Relaxed structures from a DFT study of these cases:
- the reaction Al(HCOO)2* + F* + HCOOH(g) → Al(HCOO)3* + HF(g) at a top Al atom (originally bonded to 4 F and 2 O) on amorphous AlOF
- the reaction Al(HCOO)3* → Al vacancy + Al(HCOO)3(g) at a top Al atom (originally bonded to 4 F and 2 O) on amorphous AlOF
- the reaction Al* + 3 F* → Al vacancy + AlF3(g) at a top Al atom (originally bonded to 4 F and 2 O) on amorphous AlOF
- the reaction Al* + 3 F* + 3 HCOOH(g) → Al vacancy + Al(HCOO)3(g) + 3 HF(g) at a top Al atom (originally bonded to 4 F and 2 O) on amorphous AlOF
- the vacancy left by removing a top Al atom (originally bonded to 4 F and 2 O) and 3 F on amorphous AlOF
- a top Al atom (originally bonded to 4 F and 2 O) carrying 2 HCOO (the surface has 2 F fewer) on amorphous AlOF
- a top Al atom (originally bonded to 4 F and 2 O) carrying 3 HCOO (the surface has 3 F fewer) on amorphous AlOF

They can include metastable forms and reference structures, such as a clean host or a free molecule. Learned potentials proposed many of the starting structures, and made any amorphous part.

A slab (Al36C3F33H3O42), relaxed in r2SCAN+rVV10 with the first 50 atoms held:
117
Lattice="11.8 0 0 0 11.8 0 0 0 30" pbc="T T F"
F 10.697 7.894 6
F 9.956 0.698 6.312
F 0.081 10.541 6.388
F 7.578 2.884 6.626
F 10.168 3.12 6.922
Al 11.182 9.065 7.038
F 0.736 4.896 7.112
F 4.406 11.67 7.09
F 0.494 1.266 7.216
F 5.581 4.692 7.21
Al 8.903 1.732 7.39
Al 10.992 11.716 7.613
F 3.149 5.864 7.743
O 7.801 0.434 7.751
O 10.007 10.14 7.834
Al 11.315 3.894 7.93
F 7.989 8.231 7.868
F 2.638 10.022 7.952
Al 6.657 3.512 8.078
O 0.449 8.503 8.326
O 5.63 2.116 8.474
Al 1.987 4.706 8.517
Al 3.735 11.307 8.586
O 10.121 1.186 8.706
Al 4.669 5.369 8.722
Al 6.506 0.613 8.793
F 8.25 3.054 8.789
O 0.904 3.211 8.783
F 10.396 4.955 8.819
Al 1.187 1.349 8.881
O 0.516 11.398 8.9
O 2.969 1.115 9.017
O 3.532 3.892 8.958
O 5.281 7.063 9.12
Al 8.951 9.459 9.069
Al 6.886 7.761 9.151
Al 1.305 9.852 9.228
F 1.041 6.029 9.378
O 5.343 11.234 9.398
Al 4.187 2.355 9.492
O 6.14 4.533 9.494
Al 11.675 7.544 9.806
O 9.956 8.141 9.762
O 7.263 9.385 9.835
O 7.86 6.577 10.014
F 2.766 10.49 10.148
Al 9.255 0.782 10.188
F 3.42 5.972 10.242
F 9.342 10.8 10.253
O 7.462 0.971 10.381
F 0.768 1.447 10.573
O 0.705 8.92 10.713
Al 5.909 10.282 10.802
Al 6.961 5.275 10.908
Al 4.428 7.224 10.913
Al 9.275 7.071 11.049
O 4.861 8.913 10.971
O 4.981 2.085 11.052
O 10.973 6.379 11.14
Al 6.717 2.146 11.501
F 2.41 3.501 11.457
O 10.072 1.228 11.604
F 11.796 3.484 11.693
O 7.523 3.718 11.706
O 5.604 6.111 11.754
F 2.741 1.178 11.969
O 4.685 11.16 11.98
Al 1.185 2.134 12.101
Al 11.627 5.155 12.184
O 3.151 7.82 12.156
Al 3.692 9.619 12.222
O 9.13 8.311 12.32
Al 0.571 9.428 12.39
F 6.862 9.908 12.358
Al 4.482 1.07 12.533
O 8.297 5.974 12.469
O 2.084 10.247 12.848
O 1.377 5.446 12.902
Al 10.56 0.402 13.025
O 6.289 1.321 13.037
O 10.94 10.334 12.951
O 0.563 0.798 13.099
Al 2.802 4.202 13.052
F 10.314 4.675 13.211
F 0.644 7.913 13.222
Al 9.226 9.843 13.214
F 4.07 2.962 13.329
Al 8.34 4.338 13.268
Al 2.322 6.9 13.419
O 8.789 11.537 13.444
Al 5.418 6.023 13.545
O 3.714 5.605 13.561
Al 8.248 7.418 13.632
F 1.622 3.015 13.678
O 8.801 2.668 13.835
F 4.641 9.291 13.803
O 6.502 4.51 13.941
O 6.432 7.433 13.945
Al 1.861 11.673 13.889
Al 6.399 9.26 14.003
F 3.516 0.516 14.078
Al 7.357 0.481 14.148
O 8.139 9.096 14.409
O 10.423 1.393 14.634
C 9.646 2.349 14.748
F 6.324 10.914 14.679
O 9.485 6.937 14.908
F 2.431 7.47 14.979
O 8.698 4.886 15.14
C 6.131 4.408 15.215
F 1.382 11.267 15.411
C 9.4 5.848 15.528
F 7.526 1.224 15.633
O 5.413 5.29 15.646
H 9.678 2.94 15.663
H 6.478 3.529 15.766
H 9.972 5.749 16.457

A slab (Al36C3F33H3O42), relaxed in r2SCAN+rVV10 with the first 50 atoms held:
117
Lattice="11.8 0 0 0 11.8 0 0 0 30" pbc="T T F"
F 10.697 7.894 6
F 9.956 0.698 6.312
F 0.081 10.541 6.388
F 7.578 2.884 6.626
F 10.168 3.12 6.922
Al 11.182 9.065 7.038
F 0.736 4.896 7.112
F 4.406 11.67 7.09
F 0.494 1.266 7.216
F 5.581 4.692 7.21
Al 8.903 1.732 7.39
Al 10.992 11.716 7.613
F 3.149 5.864 7.743
O 7.801 0.434 7.751
O 10.007 10.14 7.834
Al 11.315 3.894 7.93
F 7.989 8.231 7.868
F 2.638 10.022 7.952
Al 6.657 3.512 8.078
O 0.449 8.503 8.326
O 5.63 2.116 8.474
Al 1.987 4.706 8.517
Al 3.735 11.307 8.586
O 10.121 1.186 8.706
Al 4.669 5.369 8.722
Al 6.506 0.613 8.793
F 8.25 3.054 8.789
O 0.904 3.211 8.783
F 10.396 4.955 8.819
Al 1.187 1.349 8.881
O 0.516 11.398 8.9
O 2.969 1.115 9.017
O 3.532 3.892 8.958
O 5.281 7.063 9.12
Al 8.951 9.459 9.069
Al 6.886 7.761 9.151
Al 1.305 9.852 9.228
F 1.041 6.029 9.378
O 5.343 11.234 9.398
Al 4.187 2.355 9.492
O 6.14 4.533 9.494
Al 11.675 7.544 9.806
O 9.956 8.141 9.762
O 7.263 9.385 9.835
O 7.86 6.577 10.014
F 2.766 10.49 10.148
Al 9.255 0.782 10.188
F 3.42 5.972 10.242
F 9.342 10.8 10.253
O 7.462 0.971 10.381
F 0.748 1.444 10.574
O 0.708 8.916 10.715
Al 5.915 10.279 10.81
Al 6.975 5.268 10.909
Al 4.442 7.207 10.925
Al 9.277 7.06 11.042
O 4.884 8.896 11.001
O 4.984 2.067 11.057
O 10.983 6.374 11.125
Al 6.72 2.125 11.516
F 2.407 3.475 11.46
O 10.012 1.216 11.65
F 11.788 3.469 11.714
O 7.531 3.688 11.713
O 5.584 6.052 11.755
F 2.733 1.153 11.975
O 4.7 11.148 11.99
Al 1.178 2.112 12.108
Al 11.644 5.155 12.167
O 3.175 7.8 12.183
O 8.271 5.96 12.326
Al 3.713 9.6 12.255
O 9.175 8.243 12.386
Al 0.579 9.414 12.396
F 6.9 9.898 12.392
Al 4.484 1.057 12.542
O 1.388 5.428 12.895
O 2.093 10.231 12.852
O 10.949 10.31 12.98
Al 10.536 0.4 13.072
O 0.546 0.781 13.107
O 6.311 1.285 13.051
Al 2.805 4.172 13.056
Al 8.403 4.393 13.193
F 10.3 4.712 13.179
F 0.651 7.894 13.225
F 4.084 2.933 13.322
Al 9.257 9.778 13.288
Al 2.333 6.875 13.434
O 8.813 11.481 13.542
O 3.712 5.563 13.59
Al 5.407 5.992 13.551
Al 8.191 7.318 13.622
F 1.629 2.99 13.684
F 4.651 9.32 13.838
O 6.381 7.44 13.863
Al 1.854 11.657 13.892
O 8.82 2.875 14.03
O 6.651 4.582 13.992
Al 6.418 9.231 14.018
F 3.51 0.499 14.084
Al 7.363 0.453 14.191
O 8.175 8.966 14.472
O 10.419 1.475 14.64
F 6.38 10.862 14.735
O 8.781 6.039 14.754
C 9.722 2.477 14.851
F 2.445 7.459 14.986
C 6.312 4.54 15.275
F 1.357 11.239 15.406
F 7.532 1.234 15.648
O 5.49 5.366 15.634
H 9.861 3.046 15.774
H 6.78 3.776 15.901
C 9.01 6.005 16.066
H 9.153 6.999 16.516
O 9.052 4.976 16.687

A slab (Al36C3F33H3O42), relaxed in r2SCAN+rVV10 with the first 50 atoms held:
117
Lattice="11.8 0 0 0 11.8 0 0 0 30" pbc="T T F"
F 10.697 7.894 6
F 9.956 0.698 6.312
F 0.081 10.541 6.388
F 7.578 2.884 6.626
F 10.168 3.12 6.922
Al 11.182 9.065 7.038
F 0.736 4.896 7.112
F 4.406 11.67 7.09
F 0.494 1.266 7.216
F 5.581 4.692 7.21
Al 8.903 1.732 7.39
Al 10.992 11.716 7.613
F 3.149 5.864 7.743
O 7.801 0.434 7.751
O 10.007 10.14 7.834
Al 11.315 3.894 7.93
F 7.989 8.231 7.868
F 2.638 10.022 7.952
Al 6.657 3.512 8.078
O 0.449 8.503 8.326
O 5.63 2.116 8.474
Al 1.987 4.706 8.517
Al 3.735 11.307 8.586
O 10.121 1.186 8.706
Al 4.669 5.369 8.722
Al 6.506 0.613 8.793
F 8.25 3.054 8.789
O 0.904 3.211 8.783
F 10.396 4.955 8.819
Al 1.187 1.349 8.881
O 0.516 11.398 8.9
O 2.969 1.115 9.017
O 3.532 3.892 8.958
O 5.281 7.063 9.12
Al 8.951 9.459 9.069
Al 6.886 7.761 9.151
Al 1.305 9.852 9.228
F 1.041 6.029 9.378
O 5.343 11.234 9.398
Al 4.187 2.355 9.492
O 6.14 4.533 9.494
Al 11.675 7.544 9.806
O 9.956 8.141 9.762
O 7.263 9.385 9.835
O 7.86 6.577 10.014
F 2.766 10.49 10.148
Al 9.255 0.782 10.188
F 3.42 5.972 10.242
F 9.342 10.8 10.253
O 7.462 0.971 10.381
F 0.738 1.464 10.575
O 0.711 8.917 10.713
Al 5.917 10.28 10.811
Al 6.97 5.276 10.895
Al 4.444 7.208 10.925
O 4.882 8.9 10.991
O 4.98 2.068 11.057
O 10.982 6.382 11.145
Al 9.272 7.079 11.058
Al 6.712 2.114 11.506
F 2.391 3.484 11.47
O 10.001 1.22 11.656
O 7.527 3.68 11.677
F 11.767 3.487 11.762
O 5.589 6.048 11.75
F 2.726 1.16 11.979
O 4.691 11.155 11.983
Al 1.171 2.123 12.113
Al 11.644 5.184 12.21
O 3.196 7.793 12.19
Al 3.717 9.601 12.252
O 8.296 5.954 12.353
O 9.128 8.265 12.383
Al 0.594 9.409 12.398
F 6.878 9.928 12.386
Al 4.482 1.057 12.544
O 1.397 5.425 12.929
O 2.101 10.237 12.853
O 6.323 1.286 13.046
O 10.968 10.301 12.987
Al 10.54 0.379 13.06
O 0.542 0.782 13.101
Al 2.81 4.171 13.069
Al 8.403 4.351 13.116
F 10.3 4.752 13.249
F 0.721 7.884 13.195
F 4.093 2.931 13.32
Al 2.348 6.882 13.448
Al 9.294 9.747 13.354
Al 5.418 6 13.545
O 3.729 5.556 13.594
O 8.839 11.468 13.562
F 1.639 2.982 13.699
Al 8.206 7.328 13.669
F 4.645 9.327 13.836
O 6.383 7.444 13.85
Al 1.86 11.665 13.885
O 8.832 2.883 14.015
O 6.715 4.618 13.989
Al 6.41 9.24 14.005
F 3.519 0.506 14.083
Al 7.372 0.436 14.182
O 8.135 8.995 14.485
O 10.434 1.486 14.635
F 6.358 10.881 14.728
C 9.74 2.486 14.826
O 8.745 6.136 14.968
F 2.496 7.459 15
O 10.527 7.464 14.999
C 6.398 4.594 15.276
F 1.379 11.289 15.414
C 9.903 6.533 15.461
F 7.56 1.246 15.627
O 5.533 5.373 15.63
H 9.897 3.061 15.746
H 6.908 3.865 15.911
H 10.258 5.947 16.321

A slab (Al36C3F33H3O42), relaxed in r2SCAN+rVV10 with the first 50 atoms held:
117
Lattice="11.8 0 0 0 11.8 0 0 0 30" pbc="T T F"
F 10.697 7.894 6
F 9.956 0.698 6.312
F 0.081 10.541 6.388
F 7.578 2.884 6.626
F 10.168 3.12 6.922
Al 11.182 9.065 7.038
F 0.736 4.896 7.112
F 4.406 11.67 7.09
F 0.494 1.266 7.216
F 5.581 4.692 7.21
Al 8.903 1.732 7.39
Al 10.992 11.716 7.613
F 3.149 5.864 7.743
O 7.801 0.434 7.751
O 10.007 10.14 7.834
Al 11.315 3.894 7.93
F 7.989 8.231 7.868
F 2.638 10.022 7.952
Al 6.657 3.512 8.078
O 0.449 8.503 8.326
O 5.63 2.116 8.474
Al 1.987 4.706 8.517
Al 3.735 11.307 8.586
O 10.121 1.186 8.706
Al 4.669 5.369 8.722
Al 6.506 0.613 8.793
F 8.25 3.054 8.789
O 0.904 3.211 8.783
F 10.396 4.955 8.819
Al 1.187 1.349 8.881
O 0.516 11.398 8.9
O 2.969 1.115 9.017
O 3.532 3.892 8.958
O 5.281 7.063 9.12
Al 8.951 9.459 9.069
Al 6.886 7.761 9.151
Al 1.305 9.852 9.228
F 1.041 6.029 9.378
O 5.343 11.234 9.398
Al 4.187 2.355 9.492
O 6.14 4.533 9.494
Al 11.675 7.544 9.806
O 9.956 8.141 9.762
O 7.263 9.385 9.835
O 7.86 6.577 10.014
F 2.766 10.49 10.148
Al 9.255 0.782 10.188
F 3.42 5.972 10.242
F 9.342 10.8 10.253
O 7.462 0.971 10.381
F 0.784 1.47 10.576
O 0.713 8.913 10.713
Al 5.906 10.287 10.799
Al 6.964 5.268 10.907
Al 4.407 7.255 10.862
O 4.83 8.936 10.933
Al 9.282 7.067 11.049
O 4.978 2.067 11.055
O 10.975 6.378 11.151
Al 6.705 2.124 11.521
F 2.415 3.527 11.469
O 10.094 1.252 11.579
F 11.794 3.508 11.738
O 5.59 6.143 11.685
O 7.42 3.725 11.78
F 2.744 1.198 11.982
O 4.687 11.164 11.979
Al 1.183 2.155 12.113
Al 11.628 5.181 12.243
O 3.175 7.814 12.168
Al 3.689 9.632 12.215
O 9.13 8.279 12.336
F 6.838 9.871 12.341
Al 0.573 9.434 12.387
Al 4.484 1.064 12.548
O 8.23 5.95 12.519
O 2.085 10.254 12.838
O 1.414 5.473 12.908
O 10.942 10.33 12.939
Al 10.554 0.413 13.002
O 0.564 0.805 13.096
O 6.29 1.312 13.065
Al 2.812 4.228 13.065
F 0.663 7.924 13.234
Al 9.227 9.836 13.195
F 4.084 2.995 13.323
F 10.378 4.773 13.332
O 8.78 11.527 13.34
Al 8.162 4.34 13.386
Al 5.409 6.09 13.42
Al 2.329 6.93 13.447
F 1.64 3.034 13.693
O 3.74 5.626 13.653
Al 8.224 7.418 13.658
O 8.744 2.671 13.827
F 4.619 9.306 13.798
Al 1.857 11.68 13.885
O 6.388 7.456 13.964
Al 6.38 9.287 14.001
F 3.513 0.523 14.083
O 6.339 4.664 14.077
Al 7.398 0.468 14.156
O 8.121 9.112 14.393
O 10.406 1.421 14.582
C 9.593 2.341 14.738
F 6.293 10.933 14.651
O 9.387 6.928 14.981
F 2.444 7.502 15.007
C 5.828 4.014 15.172
O 8.629 4.858 15.18
F 1.38 11.252 15.402
H 4.907 4.49 15.538
C 9.314 5.824 15.578
F 7.869 0.896 15.688
H 9.601 2.9 15.672
O 6.342 3.063 15.659
H 9.879 5.72 16.511

A slab (Al36C3F33H3O42), relaxed in r2SCAN+rVV10 with the first 50 atoms held:
117
Lattice="11.8 0 0 0 11.8 0 0 0 30" pbc="T T F"
F 10.697 7.894 6
F 9.956 0.698 6.312
F 0.081 10.541 6.388
F 7.578 2.884 6.626
F 10.168 3.12 6.922
Al 11.182 9.065 7.038
F 0.736 4.896 7.112
F 4.406 11.67 7.09
F 0.494 1.266 7.216
F 5.581 4.692 7.21
Al 8.903 1.732 7.39
Al 10.992 11.716 7.613
F 3.149 5.864 7.743
O 7.801 0.434 7.751
O 10.007 10.14 7.834
Al 11.315 3.894 7.93
F 7.989 8.231 7.868
F 2.638 10.022 7.952
Al 6.657 3.512 8.078
O 0.449 8.503 8.326
O 5.63 2.116 8.474
Al 1.987 4.706 8.517
Al 3.735 11.307 8.586
O 10.121 1.186 8.706
Al 4.669 5.369 8.722
Al 6.506 0.613 8.793
F 8.25 3.054 8.789
O 0.904 3.211 8.783
F 10.396 4.955 8.819
Al 1.187 1.349 8.881
O 0.516 11.398 8.9
O 2.969 1.115 9.017
O 3.532 3.892 8.958
O 5.281 7.063 9.12
Al 8.951 9.459 9.069
Al 6.886 7.761 9.151
Al 1.305 9.852 9.228
F 1.041 6.029 9.378
O 5.343 11.234 9.398
Al 4.187 2.355 9.492
O 6.14 4.533 9.494
Al 11.675 7.544 9.806
O 9.956 8.141 9.762
O 7.263 9.385 9.835
O 7.86 6.577 10.014
F 2.766 10.49 10.148
Al 9.255 0.782 10.188
F 3.42 5.972 10.242
F 9.342 10.8 10.253
O 7.462 0.971 10.381
F 0.773 1.425 10.598
O 0.75 8.878 10.697
Al 5.98 10.33 10.845
Al 6.981 5.261 10.929
Al 4.443 7.249 10.896
Al 9.256 7.075 11.037
O 4.948 2.056 11.073
O 5.003 8.899 11.121
O 10.95 6.381 11.162
Al 6.693 2.128 11.522
F 2.398 3.452 11.486
O 10.055 1.259 11.6
F 11.783 3.477 11.696
O 5.576 6.083 11.706
O 7.467 3.703 11.795
O 4.7 11.15 12.026
F 2.662 1.119 12.085
Al 1.13 2.126 12.141
F 7.311 10.525 12.089
Al 11.582 5.143 12.208
O 3.194 7.804 12.192
O 8.958 8.31 12.24
Al 3.776 9.597 12.344
Al 0.563 9.394 12.358
O 8.178 5.965 12.489
Al 4.471 1.046 12.581
O 10.841 10.248 12.703
Al 10.584 0.236 12.85
O 1.361 5.426 12.9
O 2.067 10.235 12.857
Al 8.938 9.914 12.981
O 6.285 1.304 13.062
Al 2.778 4.178 13.072
O 0.446 0.814 13.203
F 10.222 4.606 13.155
F 0.651 7.892 13.21
F 4.039 2.924 13.355
Al 8.265 4.373 13.384
Al 5.388 6.021 13.444
Al 2.307 6.887 13.43
O 3.704 5.566 13.634
Al 8.06 7.489 13.575
O 8.987 11.616 13.603
F 1.586 3.001 13.707
F 4.63 9.327 13.927
Al 1.847 11.66 13.9
Al 7.381 0.383 14.085
F 3.503 0.483 14.139
O 8.511 2.688 14.098
O 6.356 4.61 14.117
O 6.314 7.35 14.082
O 7.922 9.182 14.255
O 9.35 7.088 14.832
Al 6.212 9.106 14.782
F 6.301 11.009 14.757
F 2.392 7.427 14.999
O 8.749 4.981 15.147
C 8.447 2.314 15.322
C 5.882 4.173 15.305
F 1.306 11.259 15.403
H 4.88 4.566 15.537
C 9.362 6.018 15.488
O 7.93 1.21 15.609
O 6.474 3.445 16.046
H 8.908 2.91 16.104
H 9.944 5.998 16.415
F 5.91 8.891 16.388

A slab (Al36C3F33H3O42), relaxed in r2SCAN+rVV10 with the first 50 atoms held:
117
Lattice="11.8 0 0 0 11.8 0 0 0 30" pbc="T T F"
F 10.697 7.894 6
F 9.956 0.698 6.312
F 0.081 10.541 6.388
F 7.578 2.884 6.626
F 10.168 3.12 6.922
Al 11.182 9.065 7.038
F 0.736 4.896 7.112
F 4.406 11.67 7.09
F 0.494 1.266 7.216
F 5.581 4.692 7.21
Al 8.903 1.732 7.39
Al 10.992 11.716 7.613
F 3.149 5.864 7.743
O 7.801 0.434 7.751
O 10.007 10.14 7.834
Al 11.315 3.894 7.93
F 7.989 8.231 7.868
F 2.638 10.022 7.952
Al 6.657 3.512 8.078
O 0.449 8.503 8.326
O 5.63 2.116 8.474
Al 1.987 4.706 8.517
Al 3.735 11.307 8.586
O 10.121 1.186 8.706
Al 4.669 5.369 8.722
Al 6.506 0.613 8.793
F 8.25 3.054 8.789
O 0.904 3.211 8.783
F 10.396 4.955 8.819
Al 1.187 1.349 8.881
O 0.516 11.398 8.9
O 2.969 1.115 9.017
O 3.532 3.892 8.958
O 5.281 7.063 9.12
Al 8.951 9.459 9.069
Al 6.886 7.761 9.151
Al 1.305 9.852 9.228
F 1.041 6.029 9.378
O 5.343 11.234 9.398
Al 4.187 2.355 9.492
O 6.14 4.533 9.494
Al 11.675 7.544 9.806
O 9.956 8.141 9.762
O 7.263 9.385 9.835
O 7.86 6.577 10.014
F 2.766 10.49 10.148
Al 9.255 0.782 10.188
F 3.42 5.972 10.242
F 9.342 10.8 10.253
O 7.462 0.971 10.381
F 0.763 1.405 10.595
O 0.744 8.884 10.696
Al 5.982 10.324 10.848
Al 6.971 5.271 10.932
Al 4.46 7.225 10.939
Al 9.257 7.067 11.032
O 4.948 2.061 11.069
O 10.949 6.376 11.146
O 5.025 8.885 11.144
Al 6.696 2.139 11.502
F 2.384 3.42 11.465
O 10.044 1.251 11.61
F 11.772 3.459 11.662
O 7.521 3.695 11.738
O 5.592 6.07 11.776
O 4.704 11.147 12.031
F 2.654 1.099 12.088
Al 1.12 2.113 12.13
F 7.314 10.547 12.113
Al 11.583 5.128 12.166
O 3.173 7.818 12.172
O 8.967 8.318 12.229
Al 0.573 9.388 12.36
Al 3.783 9.585 12.35
O 8.243 5.965 12.455
Al 4.468 1.05 12.573
O 10.847 10.246 12.714
Al 10.588 0.231 12.854
O 1.34 5.41 12.873
O 2.072 10.232 12.868
O 6.29 1.314 13.046
Al 2.763 4.161 13.043
Al 8.966 9.905 12.997
F 10.241 4.577 13.139
O 0.443 0.809 13.203
F 0.637 7.881 13.199
F 4.028 2.906 13.343
Al 8.338 4.359 13.299
Al 2.301 6.866 13.394
O 3.671 5.557 13.53
Al 5.373 5.974 13.569
Al 8.085 7.477 13.555
O 8.999 11.612 13.634
F 1.572 2.992 13.69
F 4.654 9.293 13.926
Al 1.856 11.665 13.897
Al 7.357 0.335 14.03
O 8.604 2.668 14.045
O 6.482 4.484 14.001
F 3.515 0.483 14.141
O 6.365 7.326 14.076
O 7.952 9.169 14.266
O 9.382 7.056 14.813
Al 6.236 9.064 14.783
F 6.3 10.984 14.753
F 2.394 7.409 14.963
O 8.747 4.958 15.125
C 8.484 2.296 15.251
C 6.069 4.401 15.26
F 1.317 11.29 15.41
C 9.373 5.992 15.472
O 7.823 1.274 15.551
O 5.27 5.225 15.652
H 6.449 3.577 15.869
H 8.959 2.867 16.051
H 9.945 5.967 16.406
F 5.945 8.887 16.395

A slab (Al36C3F33H3O42), relaxed in r2SCAN+rVV10 with the first 50 atoms held:
117
Lattice="11.8 0 0 0 11.8 0 0 0 30" pbc="T T F"
F 10.697 7.894 6
F 9.956 0.698 6.312
F 0.081 10.541 6.388
F 7.578 2.884 6.626
F 10.168 3.12 6.922
Al 11.182 9.065 7.038
F 0.736 4.896 7.112
F 4.406 11.67 7.09
F 0.494 1.266 7.216
F 5.581 4.692 7.21
Al 8.903 1.732 7.39
Al 10.992 11.716 7.613
F 3.149 5.864 7.743
O 7.801 0.434 7.751
O 10.007 10.14 7.834
Al 11.315 3.894 7.93
F 7.989 8.231 7.868
F 2.638 10.022 7.952
Al 6.657 3.512 8.078
O 0.449 8.503 8.326
O 5.63 2.116 8.474
Al 1.987 4.706 8.517
Al 3.735 11.307 8.586
O 10.121 1.186 8.706
Al 4.669 5.369 8.722
Al 6.506 0.613 8.793
F 8.25 3.054 8.789
O 0.904 3.211 8.783
F 10.396 4.955 8.819
Al 1.187 1.349 8.881
O 0.516 11.398 8.9
O 2.969 1.115 9.017
O 3.532 3.892 8.958
O 5.281 7.063 9.12
Al 8.951 9.459 9.069
Al 6.886 7.761 9.151
Al 1.305 9.852 9.228
F 1.041 6.029 9.378
O 5.343 11.234 9.398
Al 4.187 2.355 9.492
O 6.14 4.533 9.494
Al 11.675 7.544 9.806
O 9.956 8.141 9.762
O 7.263 9.385 9.835
O 7.86 6.577 10.014
F 2.766 10.49 10.148
Al 9.255 0.782 10.188
F 3.42 5.972 10.242
F 9.342 10.8 10.253
O 7.462 0.971 10.381
F 0.769 1.465 10.616
O 0.74 8.892 10.697
H 9.845 3.456 10.821
Al 5.985 10.321 10.846
Al 6.965 5.267 10.931
Al 4.46 7.24 10.907
O 4.899 1.999 11.054
Al 9.27 7.059 11.059
O 5.023 8.89 11.105
O 10.98 6.397 11.155
Al 6.618 2.093 11.502
F 2.398 3.386 11.473
O 10.085 1.294 11.605
O 5.58 6.078 11.739
C 10.326 3.373 11.798
O 11.654 3.572 11.816
O 7.323 3.674 11.773
O 4.696 11.124 12.017
F 2.627 1.073 12.148
F 7.352 10.51 12.079
Al 1.142 2.193 12.169
O 3.252 7.809 12.209
O 9.002 8.288 12.285
Al 11.793 5.436 12.368
Al 0.568 9.384 12.371
Al 3.796 9.581 12.353
O 8.257 5.904 12.484
Al 4.454 1.006 12.587
O 1.68 5.486 12.673
O 10.839 10.279 12.721
Al 10.594 0.254 12.915
O 9.748 3.574 12.865
O 2.069 10.237 12.853
O 6.249 1.236 13.017
Al 2.908 4.186 13.047
Al 8.932 9.918 13.008
O 0.432 0.878 13.221
F 0.692 7.86 13.176
F 4.113 2.897 13.298
Al 8.124 4.273 13.373
Al 5.45 6.006 13.501
Al 2.46 6.882 13.473
Al 8.117 7.452 13.626
O 8.976 11.674 13.646
F 1.671 3.072 13.716
O 3.808 5.538 13.77
F 11.093 5.575 13.859
F 4.653 9.293 13.926
Al 1.862 11.691 13.865
F 6.417 4.649 14.02
Al 7.35 0.429 14.127
O 6.365 7.344 14.09
F 3.536 0.464 14.159
O 7.991 2.604 14.31
O 7.967 9.174 14.286
F 6.298 10.964 14.68
Al 6.246 9.091 14.785
O 8.812 4.805 15.041
O 9.166 6.997 15.032
F 2.442 7.498 15.008
F 1.289 11.285 15.357
C 7.726 2.362 15.525
C 9.343 5.847 15.493
O 7.428 1.181 15.827
H 7.749 3.15 16.277
H 9.981 5.755 16.376
F 5.925 8.906 16.39

A slab (Al36C3F33H3O42), relaxed in r2SCAN+rVV10 with the first 50 atoms held:
117
Lattice="11.8 0 0 0 11.8 0 0 0 30" pbc="T T F"
F 10.697 7.894 6
F 9.956 0.698 6.312
F 0.081 10.541 6.388
F 7.578 2.884 6.626
F 10.168 3.12 6.922
Al 11.182 9.065 7.038
F 0.736 4.896 7.112
F 4.406 11.67 7.09
F 0.494 1.266 7.216
F 5.581 4.692 7.21
Al 8.903 1.732 7.39
Al 10.992 11.716 7.613
F 3.149 5.864 7.743
O 7.801 0.434 7.751
O 10.007 10.14 7.834
Al 11.315 3.894 7.93
F 7.989 8.231 7.868
F 2.638 10.022 7.952
Al 6.657 3.512 8.078
O 0.449 8.503 8.326
O 5.63 2.116 8.474
Al 1.987 4.706 8.517
Al 3.735 11.307 8.586
O 10.121 1.186 8.706
Al 4.669 5.369 8.722
Al 6.506 0.613 8.793
F 8.25 3.054 8.789
O 0.904 3.211 8.783
F 10.396 4.955 8.819
Al 1.187 1.349 8.881
O 0.516 11.398 8.9
O 2.969 1.115 9.017
O 3.532 3.892 8.958
O 5.281 7.063 9.12
Al 8.951 9.459 9.069
Al 6.886 7.761 9.151
Al 1.305 9.852 9.228
F 1.041 6.029 9.378
O 5.343 11.234 9.398
Al 4.187 2.355 9.492
O 6.14 4.533 9.494
Al 11.675 7.544 9.806
O 9.956 8.141 9.762
O 7.263 9.385 9.835
O 7.86 6.577 10.014
F 2.766 10.49 10.148
Al 9.255 0.782 10.188
F 3.42 5.972 10.242
F 9.342 10.8 10.253
O 7.462 0.971 10.381
F 0.773 1.425 10.599
O 0.75 8.878 10.697
Al 5.98 10.33 10.845
Al 6.981 5.261 10.928
Al 4.443 7.25 10.896
Al 9.256 7.075 11.037
O 4.948 2.056 11.072
O 5.003 8.9 11.12
O 10.95 6.381 11.162
Al 6.693 2.128 11.521
F 2.397 3.451 11.487
O 10.054 1.26 11.6
F 11.783 3.477 11.696
O 5.576 6.083 11.706
O 7.467 3.704 11.795
O 4.7 11.151 12.026
F 2.661 1.118 12.087
Al 1.129 2.126 12.141
F 7.31 10.525 12.089
Al 11.582 5.143 12.208
O 3.195 7.804 12.192
O 8.958 8.31 12.24
Al 3.776 9.597 12.344
Al 0.564 9.394 12.358
O 8.179 5.965 12.49
Al 4.471 1.046 12.581
O 10.841 10.249 12.702
Al 10.584 0.237 12.85
O 1.362 5.426 12.9
O 2.067 10.235 12.857
Al 8.939 9.914 12.981
O 6.285 1.305 13.062
Al 2.779 4.177 13.072
O 0.445 0.815 13.203
F 10.222 4.607 13.156
F 0.651 7.892 13.21
F 4.039 2.923 13.355
Al 8.264 4.374 13.384
Al 5.388 6.021 13.444
Al 2.308 6.887 13.43
O 3.704 5.565 13.633
Al 8.06 7.489 13.575
O 8.987 11.616 13.603
F 1.586 3.001 13.707
F 4.631 9.328 13.927
Al 1.847 11.661 13.899
Al 7.381 0.384 14.085
F 3.504 0.483 14.14
O 8.512 2.688 14.098
O 6.356 4.61 14.116
O 6.314 7.35 14.082
O 7.922 9.182 14.256
O 9.35 7.088 14.833
Al 6.213 9.107 14.783
F 6.301 11.009 14.757
F 2.392 7.425 14.999
O 8.747 4.982 15.147
C 8.448 2.314 15.322
C 5.882 4.174 15.305
F 1.305 11.259 15.402
H 4.882 4.569 15.538
C 9.36 6.018 15.489
O 7.93 1.21 15.609
O 6.474 3.446 16.046
H 8.908 2.91 16.104
H 9.94 5.999 16.418
F 5.911 8.892 16.388
